Relaxed point defects in B4C (Cm)

Each is one defect in a periodic cell, named by the atoms that it adds and removes. Nearby atoms may have rearranged, and its site needn't be the most stable one. Unless it was free, the lattice is the bulk crystal's, which may come from another functional.

Cr in place of one B atom (B95C24Cr, charge +2, atomic moments summing to 1.1 μB), relaxed in HSE06:
120
Lattice="-4.8624 0 8.8413 -8.7532 -5.5942 -0.0008 8.7532 -5.5942 0.0008" pbc="T T T"
B 0.842 -9.723 0.509
B -3.469 -6.968 0.498
B 0.882 -7.026 0.52
B 5.239 -6.961 0.526
B -3.469 -4.228 0.496
B 0.879 -4.167 0.52
B 5.244 -4.233 0.524
B 0.844 -1.47 0.51
B -2.006 -9.295 1.34
B -1.964 -7.504 1.328
B -6.465 -6.497 1.34
B -6.466 -4.701 1.338
B 2.38 -4.698 1.349
B -1.962 -3.688 1.327
B -2.007 -1.9 1.337
B -0.589 -10.277 1.428
B -4.901 -7.499 1.449
B -0.557 -6.502 1.427
B 2.379 -6.499 1.353
B -0.557 -4.69 1.424
B -0.589 -0.914 1.429
B 3.802 -7.492 1.452
B -4.902 -3.695 1.452
B 3.803 -3.702 1.451
B 0.892 -9.741 2.273
B -3.357 -6.992 2.279
B 0.945 -7.015 2.271
B 5.329 -6.963 2.277
B -3.349 -4.205 2.277
B 0.945 -4.177 2.271
B 5.329 -4.23 2.277
B 0.893 -1.451 2.272
Cr -4.936 -5.596 2.538
B -2.532 -8.412 2.807
B -7.031 -5.596 2.81
B 1.82 -5.595 2.796
B -2.531 -2.781 2.807
B -4.33 -8.411 2.945
B -8.78 -5.598 2.919
B 0.024 -5.596 2.908
B -4.332 -2.785 2.945
C 1.078 -8.389 3.097
C -3.197 -5.595 3.083
C 5.446 -5.597 3.102
C 1.078 -2.803 3.096
B -0.257 -8.374 3.604
B 4.102 -5.595 3.594
B -0.256 -2.818 3.605
C -1.602 -8.395 4.095
C -5.989 -5.595 4.083
C 2.76 -5.594 4.087
C -1.602 -2.796 4.095
C -5.073 -8.39 4.405
C -9.475 -5.595 4.407
B -2.428 -5.597 4.439
C -0.699 -5.592 4.403
B -6.801 -2.799 4.414
C -5.072 -2.799 4.406
B 1.952 -2.8 4.415
B -2.442 -0.003 4.431
B -5.917 -6.954 4.917
B 2.815 -6.955 4.946
B -5.911 -4.236 4.916
B 2.817 -4.235 4.945
B -1.565 -9.755 4.954
B -1.558 -7.035 4.953
B -1.556 -4.158 4.954
B -1.563 -1.436 4.953
B -4.432 -9.292 5.77
B -7.376 -7.473 5.837
B -4.428 -7.487 5.757
B 1.372 -7.489 5.845
B -8.809 -6.496 5.764
B -0.051 -6.497 5.765
B -8.808 -4.698 5.762
B -0.049 -4.697 5.767
B -7.376 -3.717 5.838
B -4.427 -3.705 5.761
B 1.374 -3.701 5.848
B -4.433 -1.901 5.768
B -3.008 -10.279 5.86
B -3.009 -6.506 5.852
B -3.009 -4.685 5.851
B -3.008 -0.91 5.862
B -1.488 -9.767 6.698
B -5.863 -6.962 6.68
B -1.485 -7.017 6.695
B 2.882 -6.972 6.691
B -5.862 -4.229 6.679
B -1.486 -4.174 6.697
B 2.886 -4.218 6.69
B -1.488 -1.423 6.697
B -4.998 -8.384 7.204
B -9.364 -5.596 7.212
B -0.615 -5.596 7.214
B -4.999 -2.805 7.205
B -6.786 -8.388 7.312
B -11.159 -5.596 7.325
B -2.41 -5.597 7.326
B -6.787 -2.805 7.313
C -1.353 -8.396 7.522
C -5.715 -5.595 7.508
C 3.013 -5.594 7.517
C -1.356 -2.794 7.524
B -2.713 -8.371 7.954
B -7.063 -5.597 7.96
B 1.66 -5.598 7.975
B -2.715 -2.821 7.955
C -4.045 -8.381 8.492
C -8.401 -5.597 8.499
C 0.326 -5.599 8.512
C -4.048 -2.811 8.491
C -7.51 -8.392 8.806
C -11.915 -5.595 8.807
B -4.854 -5.598 8.833
C -3.125 -5.596 8.819
B 3.88 -5.598 8.829
B -9.238 -2.802 8.829
C -7.509 -2.8 8.807
B -0.484 -2.799 8.831

Cr in place of one B atom (B95C24Cr, charge +1, atomic moments summing to 1.8 μB), relaxed in HSE06:
120
Lattice="-4.8624 0 8.8413 -8.7532 -5.5942 -0.0008 8.7532 -5.5942 0.0008" pbc="T T T"
B -4.369 -2.808 0.005
B 0.847 -9.726 0.528
B -3.455 -6.965 0.503
B 0.896 -7.021 0.524
B 5.247 -6.96 0.531
B -3.461 -4.225 0.513
B 0.892 -4.16 0.525
B 5.257 -4.235 0.526
B 0.858 -1.452 0.52
B -1.994 -9.301 1.336
B -1.942 -7.513 1.323
B -6.449 -6.482 1.347
B -1.959 -3.68 1.323
B -1.997 -1.891 1.34
B -0.585 -10.279 1.424
B -4.891 -7.501 1.433
B -0.543 -6.497 1.427
B 2.395 -6.495 1.358
B -6.427 -4.664 1.36
B -0.548 -4.68 1.425
B 2.393 -4.694 1.352
B 3.82 -3.698 1.448
B -0.585 -0.909 1.429
B 3.816 -7.495 1.462
B -4.921 -3.716 1.464
B 0.895 -9.741 2.28
B -3.297 -6.978 2.274
B 0.956 -7.008 2.275
B 5.336 -6.966 2.283
B -3.318 -4.226 2.276
B 0.955 -4.169 2.275
B 5.341 -4.222 2.279
B 0.899 -1.435 2.279
Cr -4.941 -5.72 2.661
B -2.511 -8.411 2.801
B 1.83 -5.589 2.798
B -2.524 -2.781 2.799
B -4.314 -8.383 2.94
B -8.785 -5.587 2.915
B -7.053 -5.579 2.854
B 0.033 -5.589 2.911
B -4.321 -2.799 2.937
C 1.084 -8.378 3.103
C -3.146 -5.573 3.058
C 5.456 -5.591 3.107
C 1.084 -2.796 3.103
B -0.249 -8.374 3.608
B 4.11 -5.597 3.591
B -0.253 -2.809 3.602
C -1.593 -8.395 4.101
C -6.07 -5.581 4.126
C 2.771 -5.589 4.09
C -1.596 -2.792 4.097
B -6.795 -8.389 4.423
C -5.064 -8.376 4.406
B -11.19 -5.592 4.438
C -9.474 -5.59 4.41
B -2.43 -5.602 4.431
C -0.689 -5.59 4.409
B -6.796 -2.792 4.424
C -5.063 -2.801 4.409
B -5.927 -6.941 4.934
B -5.926 -4.23 4.933
B 2.827 -4.229 4.948
B -1.559 -9.753 4.962
B -1.55 -7.029 4.957
B 2.824 -6.953 4.95
B -1.55 -4.16 4.953
B -1.558 -1.433 4.957
B -4.423 -9.283 5.774
B -4.423 -7.479 5.764
B -8.803 -6.492 5.77
B -0.042 -6.491 5.771
B -8.802 -4.693 5.77
B -0.042 -4.695 5.769
B -4.424 -3.702 5.766
B -4.426 -1.899 5.773
B -3.001 -10.275 5.868
B -7.373 -7.478 5.851
B 1.381 -7.477 5.855
B -2.998 -6.502 5.858
B -3.002 -4.684 5.852
B -7.374 -3.699 5.854
B 1.384 -3.702 5.856
B -3.002 -0.906 5.87
B -1.481 -9.764 6.707
B -5.856 -6.96 6.69
B -1.477 -7.015 6.7
B 2.892 -6.966 6.697
B -5.858 -4.218 6.689
B -1.479 -4.171 6.697
B 2.897 -4.214 6.694
B -1.481 -1.418 6.703
B -4.986 -8.381 7.21
B -9.356 -5.592 7.219
B -0.605 -5.592 7.217
B -4.99 -2.797 7.212
B -6.775 -8.389 7.318
B -11.153 -5.59 7.337
B -2.398 -5.593 7.329
B -6.781 -2.792 7.323
C -1.346 -8.391 7.531
C -5.707 -5.59 7.517
C 3.026 -5.588 7.521
C -1.346 -2.793 7.527
B -2.699 -8.378 7.981
B -7.054 -5.586 7.973
B 1.674 -5.6 7.983
B -2.703 -2.811 7.964
C -4.037 -8.381 8.502
C -8.391 -5.593 8.502
C 0.336 -5.599 8.512
C -4.036 -2.799 8.498
B -4.863 -11.182 8.838
B -9.223 -8.393 8.834
C -7.496 -8.395 8.807
C -11.896 -5.585 8.827
B -4.84 -5.591 8.838
C -3.111 -5.591 8.823
C -7.503 -2.789 8.813

Cr in place of one B atom (B95C24Cr, atomic moments summing to 2.6 μB), relaxed in HSE06:
120
Lattice="-4.8624 0 8.8413 -8.7532 -5.5942 -0.0008 8.7532 -5.5942 0.0008" pbc="T T T"
B -4.363 -8.385 0.002
B -4.365 -2.803 0.002
B 0.855 -9.738 0.532
B -3.459 -6.964 0.512
B 0.899 -7.023 0.523
B 5.253 -6.955 0.528
B -3.457 -4.223 0.512
B 0.896 -4.161 0.524
B 5.256 -4.231 0.527
B 0.858 -1.447 0.53
B -1.995 -9.303 1.335
B -1.952 -7.515 1.313
B -1.951 -3.672 1.312
B -1.995 -1.885 1.334
B -0.588 -10.28 1.42
B -4.924 -7.482 1.442
B -6.415 -6.512 1.358
B -0.543 -6.502 1.423
B 2.398 -6.495 1.354
B -6.415 -4.677 1.356
B -0.544 -4.681 1.421
B 2.398 -4.693 1.352
B -4.925 -3.702 1.444
B -0.588 -0.904 1.423
B 3.823 -7.492 1.454
B 3.824 -3.693 1.454
B 0.897 -9.753 2.28
B -3.285 -6.95 2.273
B 0.958 -7.012 2.273
B 5.338 -6.968 2.28
B -3.28 -4.236 2.27
B 0.957 -4.172 2.274
B 5.338 -4.217 2.28
B 0.897 -1.431 2.279
Cr -4.935 -5.589 2.734
B -2.519 -8.404 2.792
B 1.831 -5.592 2.796
B -2.518 -2.78 2.791
B -4.318 -8.372 2.927
B -8.795 -5.592 2.905
B -7.074 -5.591 2.893
B 0.034 -5.593 2.909
B -4.318 -2.815 2.928
C -3.085 -5.592 3.028
C 1.082 -8.382 3.103
C 5.46 -5.593 3.105
C 1.083 -2.802 3.103
B -0.254 -8.381 3.596
B 4.113 -5.592 3.581
B -0.253 -2.804 3.597
C -1.595 -8.394 4.096
C 2.774 -5.592 4.087
C -1.594 -2.79 4.096
C -6.16 -5.593 4.161
B -6.796 -8.391 4.426
C -5.064 -8.372 4.405
B -11.192 -5.594 4.438
C -9.479 -5.592 4.408
B -2.429 -5.593 4.418
C -0.68 -5.591 4.413
B -6.798 -2.796 4.426
C -5.065 -2.811 4.405
B 2.826 -6.957 4.946
B -5.948 -6.938 4.94
B -5.949 -4.249 4.941
B 2.829 -4.229 4.946
B -1.562 -9.753 4.959
B -1.547 -7.024 4.951
B -1.547 -4.161 4.953
B -1.559 -1.433 4.958
B -4.424 -9.283 5.773
B -4.428 -7.48 5.761
B -8.805 -6.495 5.772
B -2.999 -6.5 5.85
B -0.04 -6.491 5.773
B -8.805 -4.694 5.77
B -2.999 -4.684 5.848
B -0.04 -4.697 5.772
B -4.43 -3.708 5.762
B -4.426 -1.904 5.769
B -3.004 -10.277 5.868
B -7.379 -7.492 5.86
B 1.384 -7.475 5.856
B -7.38 -3.692 5.862
B 1.386 -3.709 5.858
B -3.004 -0.908 5.87
B -1.484 -9.765 6.705
B -5.861 -6.967 6.693
B -1.478 -7.014 6.695
B 2.896 -6.966 6.694
B -5.862 -4.217 6.692
B -1.478 -4.17 6.697
B 2.899 -4.219 6.693
B -1.484 -1.419 6.705
B -4.986 -8.385 7.211
B -9.359 -5.592 7.219
B -0.605 -5.592 7.217
B -4.987 -2.799 7.211
B -6.779 -8.4 7.322
B -11.158 -5.593 7.34
B -2.397 -5.594 7.324
B -6.779 -2.786 7.322
C -1.346 -8.39 7.528
C -5.709 -5.593 7.519
C 3.029 -5.591 7.519
C -1.346 -2.795 7.529
B -2.697 -8.386 7.987
B -7.056 -5.593 7.978
B 1.678 -5.592 7.984
B -2.697 -2.799 7.987
C -4.035 -8.387 8.503
C -8.393 -5.592 8.498
C 0.338 -5.593 8.511
C -4.037 -2.796 8.502
C -7.497 -8.403 8.808
C -11.89 -5.592 8.834
B -4.837 -5.593 8.836
C -3.107 -5.591 8.821
C -7.499 -2.78 8.807
B -4.861 0 8.84

Cr in place of one B atom (B95C24Cr, charge -1, atomic moments summing to 3.2 μB), relaxed in HSE06:
120
Lattice="-4.8624 0 8.8413 -8.7532 -5.5942 -0.0008 8.7532 -5.5942 0.0008" pbc="T T T"
B -4.36 -8.387 0.003
B 0.018 -5.593 0.002
B 8.735 -5.593 0
B -4.36 -2.799 0.001
B 0.838 -9.74 0.534
B -3.474 -6.96 0.529
B 0.89 -7.024 0.529
B 5.254 -6.952 0.531
B -3.47 -4.224 0.528
B 0.888 -4.16 0.529
B 5.256 -4.232 0.531
B 0.842 -1.444 0.531
B -2.002 -9.297 1.339
B -1.969 -7.505 1.324
B -6.428 -6.522 1.334
B -6.429 -4.664 1.329
B -1.968 -3.682 1.324
B -2.001 -1.889 1.338
B -0.599 -10.28 1.426
B -4.945 -7.501 1.427
B 3.82 -7.484 1.447
B -0.552 -6.501 1.432
B 2.392 -6.493 1.354
B -0.552 -4.681 1.429
B 2.393 -4.693 1.352
B -4.946 -3.68 1.424
B -0.598 -0.904 1.428
B 3.821 -3.698 1.451
B 0.892 -9.759 2.281
B 0.954 -7.013 2.278
B 5.331 -6.967 2.284
B -3.305 -6.941 2.302
B -3.3 -4.241 2.299
B 0.953 -4.17 2.279
B 5.331 -4.216 2.284
B 0.892 -1.426 2.279
Cr -4.962 -5.586 2.59
B -2.534 -8.399 2.796
B 1.828 -5.591 2.798
B -2.534 -2.784 2.796
B -4.328 -8.375 2.924
B -8.786 -5.592 2.909
B -7.06 -5.593 2.915
B 0.032 -5.592 2.917
B -4.328 -2.81 2.922
C 1.079 -8.383 3.106
C -3.112 -5.59 3.07
C 5.462 -5.591 3.105
C 1.081 -2.8 3.106
B -0.259 -8.384 3.592
B 4.114 -5.592 3.578
B -0.258 -2.8 3.591
C -1.598 -8.393 4.099
C 2.775 -5.592 4.088
C -1.597 -2.791 4.097
C -6.136 -5.595 4.163
B -6.794 -8.384 4.43
C -5.066 -8.379 4.406
B -11.191 -5.594 4.436
C -9.476 -5.591 4.412
B -2.434 -5.593 4.425
C -0.676 -5.593 4.424
B -6.793 -2.804 4.429
C -5.066 -2.805 4.405
B 2.826 -6.96 4.947
B -5.947 -6.917 4.939
B -5.946 -4.272 4.938
B 2.828 -4.226 4.947
B -1.563 -9.752 4.961
B -1.545 -7.021 4.957
B -1.547 -4.164 4.957
B -1.559 -1.433 4.959
B -4.428 -9.285 5.773
B -4.431 -7.481 5.757
B -8.806 -6.495 5.778
B -0.038 -6.491 5.781
B -8.806 -4.693 5.776
B -0.039 -4.697 5.778
B -4.432 -3.709 5.758
B -4.428 -1.903 5.77
B -3.007 -10.278 5.865
B -7.376 -7.492 5.866
B 1.384 -7.479 5.86
B -2.999 -6.5 5.857
B -2.999 -4.684 5.853
B -7.377 -3.693 5.866
B 1.384 -3.706 5.862
B -3.006 -0.908 5.866
B -1.49 -9.766 6.708
B -5.864 -6.969 6.695
B -1.481 -7.013 6.7
B 2.896 -6.967 6.694
B -5.864 -4.216 6.693
B -1.48 -4.17 6.701
B 2.897 -4.219 6.693
B -1.488 -1.42 6.706
B -4.987 -8.383 7.21
B -9.367 -5.592 7.224
B -0.606 -5.591 7.222
B -4.988 -2.802 7.21
B -6.779 -8.403 7.327
B -11.172 -5.594 7.336
B -2.399 -5.593 7.328
B -6.78 -2.783 7.325
C -1.352 -8.388 7.53
C -5.717 -5.593 7.527
C 3.018 -5.593 7.516
C -1.349 -2.796 7.531
B -2.697 -8.393 8.009
B -7.064 -5.592 7.985
B 1.669 -5.591 7.986
B -2.696 -2.792 8.007
C -4.042 -8.387 8.506
C -8.402 -5.591 8.502
C 0.335 -5.591 8.516
C -4.042 -2.796 8.505
C -7.498 -8.409 8.814
C -11.92 -5.59 8.818
C -3.114 -5.591 8.825
C -7.498 -2.772 8.811

Cr in place of one B atom (B95C24Cr, charge -2, atomic moments summing to 2.5 μB), relaxed in HSE06:
120
Lattice="-4.8624 0 8.8413 -8.7532 -5.5942 -0.0008 8.7532 -5.5942 0.0008" pbc="T T T"
B -4.37 -8.376 0.013
B 0.017 -5.602 0.004
B 8.698 -5.604 0.008
B 0.7 -9.72 0.541
B -3.479 -6.956 0.538
B 0.884 -7.048 0.53
B 5.283 -6.936 0.523
B 0.884 -4.163 0.525
B 5.24 -4.222 0.536
B 0.864 -1.437 0.528
B -3.536 -4.234 0.574
B -6.488 -4.592 1.153
B -5.154 -3.559 1.176
B -1.986 -7.501 1.346
B 2.393 -6.469 1.335
B -1.964 -3.684 1.321
B -1.986 -1.898 1.343
B -0.641 -10.312 1.443
B -2.023 -9.301 1.355
B 3.835 -7.438 1.411
B -6.412 -6.497 1.377
B -0.555 -6.504 1.44
B -0.553 -4.684 1.426
B 2.382 -4.681 1.35
B -0.591 -0.927 1.441
B -4.941 -7.467 1.455
B 3.806 -3.685 1.453
B 0.89 -9.775 2.264
B 0.957 -7.013 2.277
B 5.324 -6.983 2.28
B -3.371 -6.936 2.318
B -3.189 -4.275 2.335
B 0.948 -4.172 2.279
B 5.312 -4.214 2.29
B 0.903 -1.437 2.285
Cr -4.982 -5.244 2.47
B -2.551 -8.395 2.804
B 1.827 -5.59 2.796
B -2.524 -2.791 2.791
B -4.341 -8.377 2.929
B -8.758 -5.597 2.921
B -7.033 -5.637 2.914
B 0.03 -5.595 2.918
B -4.35 -2.873 2.875
C 1.075 -8.394 3.097
C -3.152 -5.606 3.093
C 5.464 -5.599 3.106
C 1.085 -2.81 3.112
B -0.265 -8.387 3.582
B 4.116 -5.611 3.573
B -0.264 -2.798 3.571
C -1.601 -8.393 4.098
C -6.065 -5.614 4.121
C 2.777 -5.593 4.085
C -1.594 -2.792 4.102
B -6.789 -8.389 4.435
C -5.063 -8.383 4.411
B -11.179 -5.594 4.433
C -9.46 -5.591 4.419
B -2.454 -5.605 4.439
C -0.684 -5.593 4.424
B -6.796 -2.817 4.42
C -5.072 -2.822 4.382
B 2.825 -6.968 4.935
B -5.916 -6.929 4.931
B -5.936 -4.287 4.925
B -1.558 -9.75 4.969
B -1.549 -7.022 4.965
B -1.549 -4.167 4.958
B 2.835 -4.228 4.954
B -1.546 -1.434 4.958
B -4.427 -3.713 5.747
B -4.412 -9.287 5.779
B -4.411 -7.488 5.766
B -8.796 -6.495 5.786
B -0.049 -6.5 5.787
B -8.808 -4.693 5.787
B -0.039 -4.701 5.779
B -4.423 -1.908 5.751
B -3 -10.279 5.861
B -7.359 -7.489 5.867
B 1.384 -7.489 5.851
B -2.996 -6.504 5.867
B -2.998 -4.687 5.855
B -7.37 -3.705 5.86
B 1.392 -3.704 5.87
B -2.999 -0.91 5.851
B -5.84 -9.809 6.7
B -1.494 -9.748 6.725
B -5.844 -6.975 6.698
B -1.503 -7.035 6.711
B 2.901 -6.973 6.678
B -5.856 -4.222 6.685
B -1.48 -4.175 6.703
B -1.487 -1.419 6.705
B -4.922 -8.382 7.227
B -9.371 -5.59 7.228
B -0.614 -5.598 7.221
B -4.978 -2.803 7.195
B -6.754 -8.397 7.337
B -11.187 -5.594 7.323
B -2.403 -5.604 7.329
B -6.764 -2.787 7.317
C -1.374 -8.373 7.531
C -5.723 -5.594 7.528
C 3.006 -5.605 7.505
C -1.347 -2.795 7.532
B -7.07 -5.575 8
B 1.661 -5.583 7.978
B -2.695 -2.799 7.998
B -2.496 -8.625 8.512
C -4.006 -8.408 8.532
C -8.41 -5.587 8.513
C 0.334 -5.57 8.514
C -4.039 -2.797 8.5
C -7.498 -8.397 8.827
B -0.392 -8.358 8.757
C -11.959 -5.61 8.796
C -3.121 -5.593 8.822
C -7.465 -2.756 8.804

Cr in place of one B atom (B95C24Cr, charge +3), relaxed in HSE06:
120
Lattice="-4.8624 0 8.8413 -8.7532 -5.5942 -0.0008 8.7532 -5.5942 0.0008" pbc="T T T"
B 0.848 -9.722 0.507
B -3.468 -6.96 0.488
B 0.883 -7.028 0.524
B 5.232 -6.969 0.53
B -3.47 -4.238 0.486
B 0.88 -4.169 0.523
B 5.236 -4.228 0.528
B 0.851 -1.475 0.508
B -2.008 -9.284 1.342
B -1.964 -7.492 1.326
B -6.46 -6.489 1.345
B -6.46 -4.714 1.342
B -1.963 -3.704 1.326
B -2.009 -1.914 1.341
B -0.588 -10.274 1.432
B -0.555 -6.501 1.431
B 2.379 -6.503 1.359
B -0.556 -4.695 1.428
B 2.38 -4.699 1.354
B -0.589 -0.92 1.431
B -4.899 -7.475 1.458
B 3.798 -7.5 1.462
B -4.901 -3.721 1.463
B 3.798 -3.698 1.46
B 0.892 -9.735 2.273
B -3.379 -6.974 2.279
B 0.945 -7.016 2.276
B 5.328 -6.966 2.281
B -3.374 -4.225 2.278
B 0.944 -4.179 2.275
B 5.327 -4.229 2.28
B 0.892 -1.46 2.272
Cr -4.95 -5.598 2.609
B -2.538 -8.406 2.817
B -7.04 -5.599 2.789
B 1.821 -5.596 2.801
B -2.537 -2.79 2.818
B -8.785 -5.6 2.924
B 0.025 -5.597 2.913
B -4.33 -8.424 2.951
B -4.332 -2.775 2.953
C 1.08 -8.393 3.1
C -3.197 -5.598 3.097
C 5.444 -5.599 3.102
C 1.079 -2.804 3.098
B -0.257 -8.368 3.607
B 4.101 -5.596 3.6
B -0.257 -2.826 3.608
C -1.605 -8.39 4.095
C -5.986 -5.594 4.076
C 2.759 -5.595 4.092
C -1.604 -2.802 4.097
C -5.069 -8.399 4.407
C -9.477 -5.596 4.406
C -0.696 -5.592 4.407
B -6.8 -2.797 4.414
C -5.068 -2.792 4.41
B 1.953 -2.804 4.413
B -2.443 -0.003 4.43
B -2.423 -5.599 4.452
B -5.897 -6.974 4.92
B -5.889 -4.216 4.922
B -1.567 -9.754 4.953
B -1.554 -7.038 4.96
B 2.814 -6.952 4.952
B -1.553 -4.158 4.961
B 2.817 -4.239 4.95
B -1.565 -1.439 4.951
B -4.429 -9.296 5.773
B -7.375 -7.465 5.833
B -4.417 -7.491 5.764
B 1.373 -7.494 5.846
B -8.81 -6.496 5.76
B -0.048 -6.499 5.769
B -8.81 -4.7 5.758
B -0.046 -4.696 5.77
B -7.375 -3.726 5.835
B -4.417 -3.702 5.77
B 1.376 -3.698 5.85
B -4.431 -1.899 5.772
B -3.006 -10.28 5.86
B -3.004 -6.507 5.861
B -3.004 -4.687 5.862
B -3.007 -0.911 5.862
B -1.487 -9.768 6.697
B -5.854 -6.959 6.684
B -1.48 -7.019 6.703
B 2.881 -6.975 6.696
B -5.854 -4.233 6.684
B -1.481 -4.175 6.705
B 2.887 -4.217 6.694
B -1.487 -1.424 6.696
B -4.994 -8.386 7.209
B -9.363 -5.597 7.207
B -0.609 -5.599 7.22
B -4.996 -2.804 7.21
B -6.783 -8.381 7.314
B -11.156 -5.597 7.325
B -2.406 -5.598 7.336
B -6.785 -2.813 7.315
C -1.35 -8.4 7.524
C -5.706 -5.596 7.509
C 3.01 -5.594 7.521
C -1.352 -2.791 7.525
B -2.71 -8.373 7.954
B -7.058 -5.598 7.952
B 1.658 -5.598 7.984
B -2.713 -2.824 7.952
C -4.042 -8.381 8.494
C -8.397 -5.599 8.489
C 0.324 -5.601 8.526
C -4.045 -2.814 8.493
B -9.238 -8.384 8.829
C -7.51 -8.387 8.809
C -11.912 -5.596 8.807
B -4.85 -5.6 8.836
C -3.123 -5.598 8.824
B 3.881 -5.599 8.83
B -9.238 -2.813 8.828
C -7.51 -2.808 8.81

Cr in place of one B atom (B95C24Cr, charge -3, atomic moments summing to 1.9 μB), relaxed in HSE06:
120
Lattice="-4.8624 0 8.8413 -8.7532 -5.5942 -0.0008 8.7532 -5.5942 0.0008" pbc="T T T"
B 0.019 -5.593 0.007
B 8.665 -5.597 0.009
B 0.717 -9.729 0.542
B 0.882 -7.043 0.531
B 5.264 -6.949 0.532
B 5.265 -4.236 0.535
B 0.879 -4.14 0.53
B 0.731 -1.458 0.541
B -3.503 -6.948 0.554
B -3.53 -4.246 0.572
B -6.459 -6.584 1.2
B -6.486 -4.623 1.199
B -5.118 -3.606 1.235
B -5.04 -7.547 1.304
B -1.977 -7.494 1.346
B 2.387 -6.478 1.334
B 2.386 -4.693 1.335
B -1.978 -3.693 1.339
B -2.008 -9.286 1.359
B 3.822 -7.459 1.418
B -0.552 -6.499 1.443
B -0.553 -4.681 1.439
B 3.828 -3.715 1.426
B -2.007 -1.904 1.355
B -0.645 -10.293 1.457
B -0.641 -0.896 1.456
B 0.878 -9.761 2.262
B 0.957 -7.009 2.278
B 5.313 -6.98 2.283
B -3.298 -6.915 2.329
Cr -4.963 -5.542 2.308
B -3.262 -4.282 2.334
B 0.953 -4.169 2.28
B 5.317 -4.211 2.285
B 0.887 -1.424 2.262
B -2.561 -8.387 2.805
B 1.832 -5.588 2.794
B -2.561 -2.802 2.802
B -4.36 -8.353 2.895
B -8.73 -5.595 2.934
B -7.007 -5.59 2.895
B 0.034 -5.591 2.924
B -4.368 -2.851 2.881
C 1.078 -8.383 3.098
C -3.142 -5.598 3.108
C 5.47 -5.595 3.105
C 1.081 -2.798 3.103
B -0.276 -8.398 3.543
B -0.275 -2.787 3.546
B 4.124 -5.599 3.574
C -1.6 -8.388 4.097
C -6.029 -5.596 4.083
C 2.783 -5.592 4.084
C -1.602 -2.795 4.095
B -6.793 -8.373 4.426
C -5.069 -8.372 4.391
B -11.168 -5.597 4.43
C -9.447 -5.594 4.425
C -0.68 -5.591 4.433
B -6.797 -2.816 4.423
C -5.074 -2.817 4.384
B -2.445 -5.595 4.454
B 2.828 -6.969 4.939
B -5.911 -6.909 4.915
B -5.914 -4.281 4.911
B 2.834 -4.217 4.942
B -1.55 -9.748 4.965
B -1.542 -7.022 4.969
B -1.543 -4.161 4.971
B -1.546 -1.441 4.966
B -2.996 -10.278 5.847
B -4.409 -9.281 5.762
B -4.407 -7.482 5.753
B -8.802 -6.498 5.795
B -0.045 -6.496 5.796
B -8.805 -4.693 5.791
B -0.045 -4.688 5.794
B -4.413 -3.709 5.751
B -4.413 -1.909 5.754
B -2.995 -0.91 5.848
B -7.354 -7.479 5.863
B 1.389 -7.492 5.859
B -2.99 -6.501 5.867
B -2.992 -4.681 5.862
B -7.359 -3.707 5.861
B 1.394 -3.693 5.864
B -5.835 -9.803 6.685
B -1.497 -9.749 6.723
B -5.836 -6.969 6.688
B -1.501 -7.032 6.719
B 2.912 -6.978 6.682
B -5.842 -4.217 6.683
B -1.501 -4.149 6.725
B -1.495 -1.434 6.725
B -4.915 -8.379 7.214
B -9.38 -5.592 7.227
B -0.62 -5.59 7.226
B -4.932 -2.805 7.206
B -6.738 -8.397 7.328
B -11.206 -5.592 7.312
B -2.407 -5.593 7.33
B -6.746 -2.79 7.322
C -1.378 -8.379 7.543
C -5.72 -5.592 7.529
C 2.991 -5.595 7.492
C -1.378 -2.8 7.557
B -7.069 -5.583 7.997
B 1.65 -5.592 7.972
B -2.511 -8.613 8.509
C -4.012 -8.405 8.532
C -8.411 -5.591 8.506
C 0.332 -5.589 8.522
C -4.033 -2.781 8.522
B -2.548 -2.572 8.47
B -9.157 -8.402 8.791
C -7.465 -8.412 8.817
C -12 -5.591 8.776
C -3.124 -5.589 8.822
B -9.152 -2.782 8.772
C -7.467 -2.767 8.812
